Relaxed structures: Fm-3m Au(111) on I4/mcm Co2B(101)

7 cells of Au(111) on 3 of Co2B(101), with [1-21] along [010]; the film is strained by −2.4% and −4.3% in the plane and +4.4% along its normal. The learned potential PET-MAD placed the film on the substrate, for up to three pairs of terminations. DFT then relaxed up to 6 Å on each side of the interface, with the rest of the substrate held and the rest of the film rigid, and the same atoms of each slab alone.

The strained slab of Fm-3m Au(111) alone (Au35), relaxed in r2SCAN+rVV10:
35
Lattice="-2.9654 3.9182 0 -6.2829 -7.8363 0 0 0 24" pbc="T T F"
Au -6.23 -7.398 6.999
Au -6.603 -4.6 6.999
Au -4.384 -2.92 6.999
Au -6.976 -1.801 7
Au -2.166 -1.241 6.997
Au -4.758 -0.121 6.998
Au -2.539 1.558 6.999
Au -5.605 -5.875 9.547
Au -8.197 -4.756 9.546
Au -3.386 -4.196 9.546
Au -5.978 -3.077 9.547
Au -3.759 -1.397 9.545
Au -1.54 0.282 9.546
Au -4.133 1.401 9.547
Au -7.197 -6.042 12.007
Au -4.978 -4.363 12.007
Au -7.571 -3.244 12.007
Au -2.76 -2.684 12.007
Au -5.352 -1.565 12.007
Au -3.133 0.115 12.007
Au -3.506 2.913 12.007
Au -6.214 -7.345 14.496
Au -6.587 -4.546 14.496
Au -4.368 -2.867 14.496
Au -6.96 -1.748 14.496
Au -2.15 -1.188 14.496
Au -4.742 -0.069 14.496
Au -2.523 1.611 14.496
Au -5.598 -5.849 17.049
Au -8.19 -4.73 17.049
Au -3.379 -4.17 17.049
Au -5.971 -3.051 17.049
Au -3.752 -1.372 17.049
Au -1.534 0.308 17.049
Au -4.126 1.427 17.049
